Relaxed structures: P6/mmm SrPd5(11-21) on Pbcn Mo2C(010)

1 cell of SrPd5(11-21) on 2 of Mo2C(010), with [2-1-1-3] along [10-1]; the film is strained by +1.2% and +1.1% in the plane and −0.9% along its normal. The learned potential PET-MAD placed the film on the substrate, for up to three pairs of terminations. DFT then relaxed up to 6 Å on each side of the interface, with the rest of the substrate held and the rest of the film rigid, and the same atoms of each slab alone.

The interface (16 C, 32 Mo, 30 Pd and 6 Sr atoms), relaxed in r2SCAN+rVV10:
84
Lattice="4.7209 5.2073 0 -4.7209 5.2073 0 0 0 38.4" pbc="T T F"
C -2.362 3.9 6.911
C 2.359 3.9 6.911
Mo 1.107 2.352 7.246
Mo -1.112 5.447 7.244
Mo 3.609 5.447 7.244
Mo 1.107 7.559 7.246
C -2.361 6.504 8.442
C 2.36 6.504 8.442
Mo -1.098 3.008 8.458
Mo -3.623 4.793 8.458
Mo 1.098 4.793 8.458
Mo -1.098 8.215 8.458
Mo 1.21 2.175 10.033
C 0 3.903 10.043
Mo -1.212 5.632 10.034
Mo 3.509 5.632 10.034
Mo 1.21 7.382 10.033
C 0 9.111 10.043
C 0 1.301 11.502
Mo -1.208 3.016 11.5
Mo -3.515 4.793 11.503
Mo 1.205 4.793 11.503
C 0 6.508 11.502
Mo -1.208 8.223 11.5
Mo 1.168 2.161 13.037
Mo -1.171 5.625 13.033
Mo 3.543 5.617 13.014
Mo 1.184 7.376 13.025
C -2.359 3.899 13.059
C 2.341 3.895 13.053
Mo -1.139 3.036 14.525
Mo -3.572 4.769 14.513
Mo 1.142 4.758 14.532
C -2.364 6.498 14.542
C 2.364 6.497 14.517
Mo -1.159 8.234 14.498
Mo 3.524 5.609 16.032
Mo 1.233 2.178 16.08
Mo -1.271 5.564 16.089
Mo 1.237 7.329 16.057
C 0.043 9.085 16.056
C 0.046 3.908 16.16
Mo -1.264 2.868 17.332
Mo -1.242 8.187 17.322
Mo -3.55 4.823 17.473
Mo 1.197 5.033 17.451
C -0.006 1.246 17.597
C -0.11 6.537 17.605
Pd 3.448 5.418 18.974
Pd -1.265 5.46 18.987
Pd -2.316 3.039 19.558
Pd -0.268 8.106 19.627
Sr 1.137 2.369 19.743
Pd 1.128 5.855 20.234
Pd -0.574 4.105 21.441
Pd -1.316 1.502 21.53
Pd 2.787 4.12 21.468
Pd -1.211 6.679 21.616
Sr -3.622 4.221 21.908
Pd 1.081 2.307 22.752
Pd -1.284 3.032 23.834
Sr 1.081 5.54 23.832
Pd -2.027 5.657 23.941
Pd 4.171 5.652 23.906
Pd -1.285 8.236 23.854
Pd 1.079 8.909 25.001
Sr 1.079 1.81 26.138
Pd -1.281 4.414 26.138
Pd 3.44 4.414 26.138
Pd -0.494 7.017 26.138
Pd 2.653 7.017 26.138
Pd 1.08 5.122 27.255
Pd -0.49 3.275 28.433
Pd 2.649 3.276 28.435
Pd -1.287 5.858 28.384
Pd 3.45 5.858 28.384
Sr 1.079 8.468 28.352
Pd 1.082 1.388 29.571
Pd -2.117 4.612 30.608
Pd -0.441 9.817 30.608
Pd -1.273 2.017 30.666
Sr 1.078 4.779 30.669
Pd -1.28 7.222 30.661
Pd 1.084 7.847 31.534

The strained slab of P6/mmm SrPd5(11-21) alone (30 Pd and 6 Sr atoms), relaxed in r2SCAN+rVV10:
36
Lattice="4.7209 5.2073 0 -4.7209 5.2073 0 0 0 25.6" pbc="T T F"
Pd -1.336 5.234 6.742
Pd 3.532 5.234 6.743
Sr 1.098 2.485 6.817
Pd -2.142 2.679 6.817
Pd -0.383 7.886 6.817
Pd 1.097 5.866 7.794
Pd -1.288 1.442 8.992
Sr -3.624 4.016 9.032
Pd -0.5 4.029 8.958
Pd 2.695 4.029 8.958
Pd -1.238 6.649 8.992
Pd 1.097 2.144 10.107
Pd -1.252 2.867 11.24
Pd -2.034 5.456 11.226
Sr 1.097 5.471 11.208
Pd 4.228 5.456 11.226
Pd -1.275 8.074 11.24
Pd 1.097 8.777 12.359
Sr 1.097 1.679 13.497
Pd -1.264 4.282 13.497
Pd 3.457 4.282 13.497
Pd -0.477 6.886 13.497
Pd 2.671 6.886 13.497
Pd 1.098 4.991 14.613
Pd -1.27 5.727 15.743
Pd 3.468 5.727 15.743
Sr 1.097 8.337 15.71
Pd -0.472 3.143 15.792
Pd 2.667 3.144 15.793
Pd 1.099 1.256 16.929
Pd -1.256 1.886 18.024
Pd -2.099 4.481 17.967
Sr 1.095 4.647 18.027
Pd -1.262 7.091 18.019
Pd -0.423 9.685 17.966
Pd 1.101 7.716 18.892

The interface (16 C, 32 Mo, 30 Pd and 6 Sr atoms), relaxed in r2SCAN+rVV10:
84
Lattice="4.7209 5.2073 0 -4.7209 5.2073 0 0 0 38.4" pbc="T T F"
C -2.362 3.9 7.152
C 2.359 3.9 7.152
Mo 1.107 2.352 7.486
Mo -1.112 5.447 7.484
Mo 3.609 5.447 7.484
Mo 1.107 7.559 7.486
Mo -1.098 3.008 8.698
Mo -3.623 4.793 8.698
Mo 1.098 4.793 8.698
C -2.361 6.504 8.682
C 2.36 6.504 8.682
Mo -1.098 8.215 8.698
Mo 1.21 2.175 10.274
C 0 3.903 10.283
Mo -1.212 5.632 10.274
Mo 3.509 5.632 10.274
Mo 1.21 7.382 10.274
C 0 9.111 10.283
C 0 1.301 11.742
Mo -1.208 3.016 11.74
Mo -3.515 4.793 11.743
Mo 1.205 4.793 11.743
C 0 6.508 11.742
Mo -1.208 8.223 11.74
Mo 1.184 2.168 13.281
C -2.362 3.918 13.307
C 2.36 3.893 13.298
Mo -1.179 5.642 13.277
Mo 3.553 5.62 13.261
Mo 1.176 7.394 13.254
Mo -1.118 3.034 14.728
Mo 1.136 4.787 14.725
C 2.362 6.519 14.73
Mo -3.567 4.777 14.781
C -2.371 6.518 14.801
Mo -1.155 8.247 14.773
Mo 3.506 5.611 16.241
C 0.022 3.891 16.34
Mo -1.233 5.607 16.311
Mo 1.254 7.447 16.255
Mo 1.239 2.142 16.392
C 0.024 9.133 16.371
Mo 1.291 4.955 17.507
Mo -1.303 2.937 17.556
C 0.06 6.511 17.729
Mo -1.181 8.067 17.65
C -0.134 1.281 17.819
Mo -3.55 4.946 17.815
Pd 0.638 3.495 19.46
Pd -0.919 1.384 19.748
Pd -2.481 6.632 19.724
Pd -1.893 4.061 19.797
Pd 3.137 4.065 19.785
Sr 0.653 6.593 20.295
Pd -4.065 4.773 21.019
Pd -1.692 5.553 22.14
Pd -2.388 2.964 22.204
Pd 3.045 5.554 22.163
Pd -0.982 8.186 22.214
Sr 0.68 2.715 22.36
Pd 0.671 6.29 23.374
Pd -0.907 4.351 24.459
Pd 2.24 4.351 24.459
Pd -1.694 6.954 24.459
Pd 3.027 6.954 24.459
Sr 0.667 9.558 24.459
Pd 0.667 2.459 25.597
Pd -1.694 3.171 26.735
Pd -2.481 5.775 26.735
Sr 0.667 5.775 26.735
Pd 3.814 5.775 26.735
Pd -1.694 8.379 26.735
Pd 0.668 9.092 27.86
Sr 0.665 2.049 28.897
Pd -1.674 4.622 28.984
Pd 3.011 4.622 28.984
Pd -0.921 7.244 29.036
Pd 2.255 7.247 29.039
Pd 0.669 5.37 30.162
Pd -0.806 3.335 31.166
Pd 2.14 3.336 31.166
Sr 0.665 8.836 31.157
Pd -1.736 6.004 31.252
Pd 3.078 6 31.251

The strained slab of P6/mmm SrPd5(11-21) alone (30 Pd and 6 Sr atoms), relaxed in r2SCAN+rVV10:
36
Lattice="4.7209 5.2073 0 -4.7209 5.2073 0 0 0 25.6" pbc="T T F"
Pd 0.696 3.504 6.653
Pd -1.621 4.188 7.599
Pd 3.014 4.188 7.599
Sr 0.696 6.62 7.58
Pd -0.826 1.595 7.666
Pd -2.503 6.802 7.667
Pd -4.025 4.812 8.632
Pd -2.455 2.937 9.804
Pd -0.875 8.144 9.804
Sr 0.695 2.938 9.894
Pd -1.678 5.554 9.859
Pd 3.069 5.554 9.859
Pd 0.695 6.275 10.978
Pd -0.879 4.387 12.102
Pd 2.268 4.387 12.102
Pd -1.666 6.991 12.102
Pd 3.055 6.991 12.102
Sr 0.695 9.595 12.102
Pd 0.695 2.496 13.24
Pd -1.666 3.208 14.377
Pd -2.452 5.811 14.377
Sr 0.695 5.811 14.377
Pd 3.842 5.811 14.377
Pd -1.666 8.415 14.377
Pd 0.696 9.128 15.503
Sr 0.693 2.086 16.54
Pd -1.646 4.658 16.627
Pd 3.039 4.658 16.627
Pd -0.893 7.281 16.679
Pd 2.283 7.283 16.683
Pd 0.697 5.406 17.805
Pd -0.777 3.372 18.809
Pd 2.168 3.372 18.809
Sr 0.693 8.873 18.8
Pd -1.708 6.04 18.895
Pd 3.107 6.037 18.894

The interface (16 C, 32 Mo, 30 Pd and 6 Sr atoms), relaxed in r2SCAN+rVV10:
84
Lattice="4.7209 5.2073 0 -4.7209 5.2073 0 0 0 38.4" pbc="T T F"
C -2.362 6.511 6.921
C 2.359 6.511 6.921
Mo -1.381 3.021 7.142
Mo -3.33 4.79 7.143
Mo 1.39 4.79 7.143
Mo -1.381 8.228 7.142
Mo 1.208 2.192 8.515
C 0.002 3.905 8.45
Mo -1.21 5.616 8.514
Mo 3.511 5.616 8.514
Mo 1.208 7.399 8.515
C 0.002 9.113 8.45
C -0.001 1.301 9.996
Mo -1.198 3.012 9.969
Mo -3.525 4.797 9.971
Mo 1.195 4.797 9.971
C -0.001 6.508 9.996
Mo -1.198 8.219 9.969
Mo 1.155 2.193 11.515
C -2.36 3.904 11.507
C 2.361 3.904 11.507
Mo -1.155 5.616 11.514
Mo 3.566 5.616 11.514
Mo 1.155 7.4 11.515
Mo -1.182 3.017 13.01
Mo -3.536 4.789 13.022
Mo 1.183 4.782 13.024
C -2.361 6.51 12.98
C 2.357 6.509 12.984
Mo -1.174 8.222 13.011
Mo 1.183 2.164 14.519
C -0.014 3.89 14.506
Mo -1.174 5.636 14.515
Mo 3.541 5.633 14.514
Mo 1.182 7.375 14.53
C 0.003 9.106 14.509
C 0.021 1.313 16.048
Mo -1.173 3.035 16.035
Mo -3.573 4.784 16.041
Mo 1.17 4.758 15.999
Mo -1.14 8.234 16.038
C 0.001 6.48 16.054
Mo -1.369 5.644 17.38
Mo 3.363 5.655 17.361
Mo 1.255 2.234 17.489
C 2.384 3.888 17.538
Mo 1.282 7.318 17.497
C -2.383 3.85 17.575
Pd -1.094 2.891 18.958
Pd -1.141 8.109 18.969
Pd -0.135 5.633 19.538
Pd 2.543 5.605 19.676
Sr -3.598 4.87 19.753
Pd 1.204 3.298 20.208
Pd -0.428 1.544 21.449
Pd -1.882 6.713 21.398
Pd -1.082 4.123 21.545
Pd 3.506 4.092 21.616
Sr 1.187 6.839 21.941
Pd -3.498 4.945 22.754
Sr 1.23 2.982 23.832
Pd -1.136 5.703 23.826
Pd 3.588 5.697 23.844
Pd -1.861 3.113 23.919
Pd -0.385 8.329 23.96
Pd 1.228 6.361 25.003
Pd -1.132 1.866 26.141
Sr -3.493 4.47 26.141
Pd -0.345 4.47 26.141
Pd 2.802 4.47 26.141
Pd -1.132 7.073 26.141
Pd 1.229 2.575 27.258
Pd -0.34 0.727 28.436
Pd -1.138 3.311 28.387
Pd -1.923 5.935 28.438
Sr 1.228 5.92 28.355
Pd -1.122 8.518 28.387
Pd -3.49 4.047 29.574
Pd -0.292 7.269 30.61
Pd 2.753 7.272 30.611
Sr 1.227 2.231 30.672
Pd -1.131 4.674 30.664
Pd 3.597 4.677 30.669
Pd 1.233 5.3 31.537
